Relaxed structures: Fm-3m Ag(111) on P21/m Nb2Se3(10-1)

15 cells of Ag(111) on 3 of Nb2Se3(10-1), with [31-4] along [101]; the film is strained by +0.4% and −5.0% in the plane and +2.0% along its normal. The learned potential PET-MAD placed the film on the substrate, for up to three pairs of terminations. DFT then relaxed up to 6 Å on each side of the interface, with the rest of the substrate held and the rest of the film rigid, and the same atoms of each slab alone.

The interface (Ag75Nb24Se36), relaxed in r2SCAN+rVV10:
135
Lattice="0 9.9641 0 -10.3585 0 0 0 0 34.56" pbc="T T F"
Se -7.769 6.445 6.522
Se -4.316 6.445 6.522
Se -0.863 6.445 6.522
Se -9.489 9.724 6.659
Se -6.037 9.724 6.659
Se -2.584 9.724 6.659
Se -9.49 3.458 7.021
Se -6.037 3.458 7.021
Se -2.584 3.458 7.021
Nb -7.763 1.621 7.489
Nb -4.31 1.621 7.489
Nb -0.857 1.621 7.489
Nb -7.767 8.319 8.233
Nb -4.314 8.319 8.233
Nb -0.861 8.319 8.233
Nb -9.496 5.904 8.364
Nb -6.044 5.904 8.364
Nb -2.591 5.904 8.364
Nb -9.493 2.658 9.534
Nb -6.04 2.658 9.534
Nb -2.587 2.658 9.534
Se -7.766 0.767 9.826
Se -4.313 0.767 9.826
Se -0.861 0.767 9.826
Se -9.493 7.795 10.033
Se -6.04 7.795 10.033
Se -2.587 7.795 10.033
Se -7.764 4.665 10.18
Se -4.311 4.665 10.18
Se -0.858 4.665 10.18
Se -9.489 2.538 12.526
Se -6.03 2.54 12.53
Se -2.592 2.542 12.532
Se -7.751 9.344 12.57
Se -4.315 9.349 12.588
Se -0.865 9.34 12.58
Se -9.493 6.38 12.893
Se -6.041 6.391 12.912
Se -2.589 6.386 12.916
Nb -7.765 4.511 13.228
Nb -4.318 4.518 13.244
Nb -0.859 4.508 13.236
Nb -7.73 1.273 14.26
Nb -4.32 1.282 14.281
Nb -0.883 1.283 14.254
Nb -9.472 8.741 14.34
Nb -6.04 8.755 14.37
Nb -2.591 8.752 14.362
Nb -9.48 5.522 15.301
Nb -6.034 5.524 15.321
Nb -2.577 5.517 15.324
Se -7.755 3.659 15.732
Se -4.306 3.657 15.748
Se -0.847 3.657 15.749
Se -9.484 0.671 16.041
Se -7.773 7.468 15.983
Se -4.307 7.46 16.043
Se -0.856 7.472 15.983
Se -6.043 0.66 16.112
Se -2.574 0.669 16.087
Ag -7.883 4.849 18.416
Ag -0.26 5.522 18.447
Ag -2.349 3.548 18.515
Ag -5.123 4.191 18.476
Ag -3.02 6.169 18.518
Ag -5.803 6.812 18.523
Ag -1.675 0.881 18.643
Ag -4.42 1.54 18.608
Ag -7.18 2.202 18.584
Ag -9.945 2.878 18.56
Ag -8.556 7.499 18.578
Ag -0.966 8.177 18.594
Ag -3.745 8.824 18.596
Ag -6.498 9.497 18.635
Ag -9.265 0.216 18.652
Ag -5.638 2.63 20.939
Ag -8.403 3.293 20.927
Ag -0.815 3.954 20.923
Ag -3.579 4.614 20.915
Ag -6.344 5.274 20.89
Ag -9.111 5.932 20.904
Ag -1.514 6.599 20.932
Ag -4.271 7.265 20.938
Ag -7.018 7.929 20.944
Ag -9.781 8.591 20.948
Ag -7.708 0.636 20.975
Ag -0.117 1.304 20.969
Ag -2.879 1.968 20.956
Ag -2.188 9.253 20.953
Ag -4.942 9.927 20.967
Ag -3.391 0.378 23.324
Ag -6.153 1.042 23.324
Ag -8.915 1.706 23.324
Ag -1.319 2.371 23.324
Ag -4.081 3.035 23.324
Ag -6.843 3.699 23.324
Ag -9.606 4.363 23.324
Ag -2.01 5.028 23.324
Ag -4.772 5.692 23.324
Ag -7.534 6.356 23.324
Ag -10.296 7.021 23.324
Ag -2.7 7.685 23.324
Ag -5.462 8.349 23.324
Ag -8.225 9.013 23.324
Ag -0.628 9.678 23.324
Ag -9.428 0.162 25.711
Ag -1.832 0.826 25.711
Ag -4.594 1.49 25.711
Ag -7.357 2.155 25.711
Ag -10.119 2.819 25.711
Ag -2.523 3.483 25.711
Ag -5.285 4.147 25.711
Ag -8.047 4.812 25.711
Ag -0.451 5.476 25.711
Ag -3.213 6.14 25.711
Ag -5.976 6.805 25.711
Ag -8.738 7.469 25.711
Ag -1.142 8.133 25.711
Ag -3.904 8.797 25.711
Ag -6.666 9.462 25.711
Ag -7.864 0.604 28.129
Ag -0.268 1.268 28.129
Ag -3.03 1.933 28.129
Ag -5.792 2.597 28.129
Ag -8.554 3.261 28.129
Ag -0.958 3.925 28.129
Ag -3.72 4.59 28.129
Ag -6.483 5.254 28.129
Ag -9.245 5.918 28.129
Ag -1.649 6.582 28.129
Ag -4.411 7.247 28.129
Ag -7.173 7.911 28.129
Ag -9.935 8.575 28.129
Ag -2.339 9.239 28.129
Ag -5.101 9.904 28.129

The strained slab of Fm-3m Ag(111) alone (Ag75), relaxed in r2SCAN+rVV10:
75
Lattice="0 9.9641 0 -10.3585 0 0 0 0 23.04" pbc="T T F"
Ag -9.273 0.159 6.716
Ag -1.676 0.822 6.716
Ag -4.438 1.487 6.715
Ag -7.2 2.151 6.717
Ag -9.963 2.816 6.716
Ag -2.367 3.48 6.717
Ag -5.128 4.144 6.717
Ag -7.891 4.808 6.716
Ag -0.293 5.473 6.718
Ag -3.059 6.138 6.716
Ag -5.819 6.801 6.715
Ag -8.582 7.465 6.716
Ag -0.985 8.13 6.715
Ag -3.748 8.795 6.715
Ag -6.51 9.458 6.717
Ag -7.712 0.599 9.129
Ag -0.116 1.265 9.13
Ag -2.878 1.928 9.13
Ag -5.64 2.593 9.13
Ag -8.402 3.256 9.129
Ag -0.806 3.922 9.13
Ag -3.568 4.585 9.13
Ag -6.331 5.25 9.131
Ag -9.092 5.914 9.131
Ag -1.498 6.578 9.129
Ag -4.259 7.243 9.127
Ag -7.021 7.906 9.13
Ag -9.783 8.572 9.129
Ag -2.188 9.235 9.129
Ag -4.95 9.9 9.13
Ag -3.399 0.378 11.52
Ag -6.161 1.042 11.52
Ag -8.923 1.706 11.52
Ag -1.327 2.37 11.52
Ag -4.089 3.035 11.52
Ag -6.851 3.699 11.52
Ag -9.614 4.363 11.52
Ag -2.018 5.028 11.52
Ag -4.78 5.692 11.52
Ag -7.542 6.356 11.52
Ag -10.304 7.02 11.52
Ag -2.708 7.685 11.52
Ag -5.47 8.349 11.52
Ag -8.233 9.013 11.52
Ag -0.636 9.678 11.52
Ag -9.436 0.162 13.907
Ag -1.84 0.826 13.907
Ag -4.602 1.49 13.907
Ag -7.364 2.155 13.907
Ag -10.127 2.819 13.907
Ag -2.531 3.483 13.907
Ag -5.293 4.147 13.907
Ag -8.055 4.812 13.907
Ag -0.459 5.476 13.907
Ag -3.221 6.14 13.907
Ag -5.983 6.804 13.907
Ag -8.746 7.469 13.907
Ag -1.149 8.133 13.907
Ag -3.912 8.797 13.907
Ag -6.674 9.462 13.907
Ag -7.872 0.604 16.325
Ag -0.276 1.268 16.325
Ag -3.038 1.932 16.325
Ag -5.8 2.597 16.325
Ag -8.562 3.261 16.325
Ag -0.966 3.925 16.325
Ag -3.728 4.59 16.325
Ag -6.491 5.254 16.325
Ag -9.253 5.918 16.325
Ag -1.657 6.582 16.325
Ag -4.419 7.247 16.325
Ag -7.181 7.911 16.325
Ag -9.943 8.575 16.325
Ag -2.347 9.239 16.325
Ag -5.109 9.904 16.325
